Relaxed crystal structures

Fe2GaB2 (Cmmm), relaxed in r2SCAN:
{"group": "Cmmm", "cell": {"a": 2.913, "b": 10.878, "c": 2.884}, "sites": [["Ga", "2a", 0, 0, 0], ["Fe", "4j", 0, 0.3525, 0.5], ["B", "4i", 0, 0.2069, 0]]}

Fe2AlB2 (Pbam), relaxed in r2SCAN:
{"group": "Pbam", "cell": {"a": 5.616, "b": 11.062, "c": 2.864}, "sites": [["Fe", "4g", 0.1131, 0.2148, 0], ["Fe", "4g", 0.2216, 0.9597, 0], ["Al", "4h", 0.0605, 0.618, 0.5], ["B", "4h", 0.0485, 0.0753, 0.5], ["B", "4h", 0.1765, 0.8144, 0.5]]}

Fe2AlB2 (P4/mbm), relaxed in r2SCAN:
{"group": "P4/mbm", "cell": {"a": 5.546, "c": 2.861}, "sites": [["Al", "2a", 0, 0, 0], ["Fe", "4h", 0.1736, 0.6736, 0.5], ["B", "4g", 0.3875, 0.8875, 0]]}

Fe2SiB2 (P4/mbm), relaxed in r2SCAN:
{"group": "P4/mbm", "cell": {"a": 5.394, "c": 2.917}, "sites": [["Si", "2a", 0, 0, 0], ["Fe", "4h", 0.184, 0.684, 0.5], ["B", "4g", 0.388, 0.888, 0]]}

Fe2BeB2 (P4/mbm), relaxed in r2SCAN:
{"group": "P4/mbm", "cell": {"a": 5.328, "c": 2.759}, "sites": [["Be", "2a", 0, 0, 0], ["Fe", "4h", 0.1758, 0.6758, 0.5], ["B", "4g", 0.3827, 0.8827, 0]]}

Fe2AlB2 (Pbam), relaxed in r2SCAN:
{"group": "Pbam", "cell": {"a": 5.63, "b": 16.653, "c": 2.863}, "sites": [["Fe", "4g", 0.1601, 0.0584, 0], ["Fe", "4g", 0.286, 0.8898, 0], ["Fe", "4g", 0.0492, 0.2269, 0], ["Al", "2d", 0, 0.5, 0.5], ["Al", "4h", 0.1234, 0.6616, 0.5], ["B", "4h", 0.8854, 0.0354, 0.5], ["B", "4h", 0.9845, 0.1347, 0.5], ["B", "4h", 0.7598, 0.2073, 0.5]]}

Fe2AlB2 (I41/amd), relaxed in r2SCAN:
{"group": "I4_1/amd", "origin": 1, "cell": {"a": 2.878, "c": 21.872}, "sites": [["Al", "4a", 0, 0, 0], ["Fe", "8e", 0, 0, 0.5735], ["B", "8e", 0, 0, 0.1028]]}

Fe2AlB2 (P4/mbm), relaxed in r2SCAN:
{"group": "P4/mbm", "cell": {"a": 9.636, "c": 2.864}, "sites": [["Al", "2a", 0, 0, 0], ["Al", "4g", 0.0982, 0.5982, 0], ["Fe", "4h", 0.3793, 0.8793, 0.5], ["Fe", "8j", 0.1835, 0.1071, 0.5], ["B", "4g", 0.2645, 0.7645, 0], ["B", "8i", 0.0575, 0.224, 0]]}

Fe2AlB2 (P2/m), relaxed in r2SCAN:
{"group": "P2/m", "cell": {"a": 5.589, "b": 2.861, "c": 8.344, "beta": 94.82}, "sites": [["Fe", "2n", 0.1582, 0.5, 0.3836], ["Fe", "2n", 0.3504, 0.5, 0.7146], ["Fe", "2n", 0.2839, 0.5, 0.0531], ["Al", "2m", 0.959, 0, 0.159], ["Al", "1g", 0.5, 0, 0.5], ["B", "2m", 0.3523, 0, 0.2455], ["B", "2m", 0.561, 0, 0.1002], ["B", "2m", 0.8793, 0, 0.4241]]}
